Relaxed structures: P-3m1 CaO2H2(0001) on P42/nmc ZrO2(101)

2 cells of CaO2H2(0001) on 1 of ZrO2(101), with [11-20] along [010]; the film is strained by +2.2% and +0.7% in the plane and −1.1% along its normal. The learned potential PET-MAD placed the film on the substrate, for up to three pairs of terminations. DFT then relaxed up to 6 Å on each side of the interface, with the rest of the substrate held and the rest of the film rigid, and the same atoms of each slab alone.

The interface (8 Ca, 16 H, 44 O and 14 Zr atoms), relaxed in r2SCAN+rVV10:
82
Lattice="3.5958 0 0 0 6.3232 0 0 0 51.84" pbc="T T F"
O 1.778 5.756 6.741
O 0.002 2.259 6.956
Zr 1.793 1.315 7.57
Zr 0.019 4.576 7.686
O 1.805 3.701 8.259
O 3.587 0.112 8.518
O 1.793 1.537 9.654
O 0.005 4.298 9.922
Zr 1.799 3.415 10.515
Zr 0.002 0.289 10.569
O 1.799 5.743 11.141
O 3.595 2.171 11.421
O 1.798 3.611 12.604
O 0 0.022 12.899
Zr 0 2.328 13.491
Zr 1.798 5.489 13.491
O 1.798 1.471 14.083
O 0 4.206 14.378
O 1.798 5.655 15.562
O 0 2.067 15.857
Zr 1.798 1.211 16.449
Zr 0 4.372 16.449
O 1.798 3.516 17.041
O 0 6.251 17.336
O 1.798 1.377 18.52
O 0 4.112 18.815
Zr 0 0.094 19.407
Zr 1.798 3.256 19.407
O 1.798 5.561 19.999
O 0 1.973 20.294
O 1.824 3.428 21.47
O 3.586 6.15 21.769
Zr 3.552 2.112 22.36
Zr 1.788 5.301 22.357
O 1.759 1.284 22.944
O 0.046 3.998 23.247
O 1.895 5.493 24.416
O 3.534 1.773 24.743
Zr 3.549 4.177 25.276
Zr 1.67 1.002 25.38
O 1.775 3.266 25.801
O 0.199 5.913 26.32
H 2.904 0.455 27.19
H 1.084 3.363 27.286
O 2.15 1.016 27.547
O 0.532 3.612 28.055
Ca 0.692 5.807 28.739
Ca 2.396 2.679 29.178
O 2.468 4.92 29.96
O 0.609 1.442 30.132
H 2.457 5.18 30.888
H 0.315 1.302 31.041
H 0.561 3.881 31.541
H 2.085 0.772 31.58
O 2.357 0.678 32.503
O 0.559 3.84 32.503
Ca 2.357 2.78 33.632
Ca 0.559 5.941 33.632
O 0.559 1.717 34.758
O 2.357 4.878 34.758
H 0.561 1.718 35.725
H 2.359 4.879 35.725
H 2.36 0.678 36.212
H 0.562 3.84 36.212
O 2.357 0.678 37.179
O 0.559 3.84 37.179
Ca 2.357 2.78 38.308
Ca 0.559 5.941 38.308
O 0.559 1.717 39.434
O 2.357 4.878 39.434
H 0.563 1.72 40.396
H 2.361 4.881 40.396
H 2.368 0.697 40.948
H 0.57 3.859 40.948
O 2.365 0.706 41.909
O 0.567 3.867 41.909
Ca 2.366 2.806 43.035
Ca 0.568 5.967 43.035
O 0.567 1.742 44.15
O 2.365 4.904 44.15
H 0.57 1.741 45.108
H 2.368 4.902 45.108

The strained slab of P-3m1 CaO2H2(0001) alone (8 Ca, 16 H and 16 O atoms), relaxed in r2SCAN+rVV10:
40
Lattice="3.5958 0 0 0 6.3232 0 0 0 32" pbc="T T F"
H 2.354 0.677 6.858
H 0.556 3.839 6.858
O 2.353 0.683 7.817
O 0.555 3.845 7.817
Ca 2.353 2.781 8.932
Ca 0.555 5.943 8.932
O 0.555 1.719 10.057
O 2.353 4.881 10.057
H 0.553 1.721 11.021
H 2.351 4.883 11.021
H 2.347 0.685 11.57
H 0.549 3.847 11.57
O 2.347 0.69 12.533
O 0.549 3.852 12.533
Ca 2.348 2.791 13.662
Ca 0.55 5.953 13.662
O 0.549 1.728 14.788
O 2.347 4.89 14.788
H 0.551 1.729 15.755
H 2.349 4.891 15.755
H 2.351 0.69 16.242
H 0.553 3.851 16.242
O 2.347 0.69 17.209
O 0.549 3.852 17.209
Ca 2.348 2.791 18.338
Ca 0.55 5.953 18.338
O 0.549 1.728 19.464
O 2.347 4.89 19.464
H 0.553 1.731 20.426
H 2.351 4.893 20.426
H 2.358 0.709 20.978
H 0.56 3.871 20.978
O 2.356 0.717 21.939
O 0.558 3.879 21.939
Ca 2.357 2.817 23.065
Ca 0.559 5.979 23.065
O 0.558 1.754 24.18
O 2.356 4.916 24.18
H 0.561 1.752 25.138
H 2.359 4.914 25.138
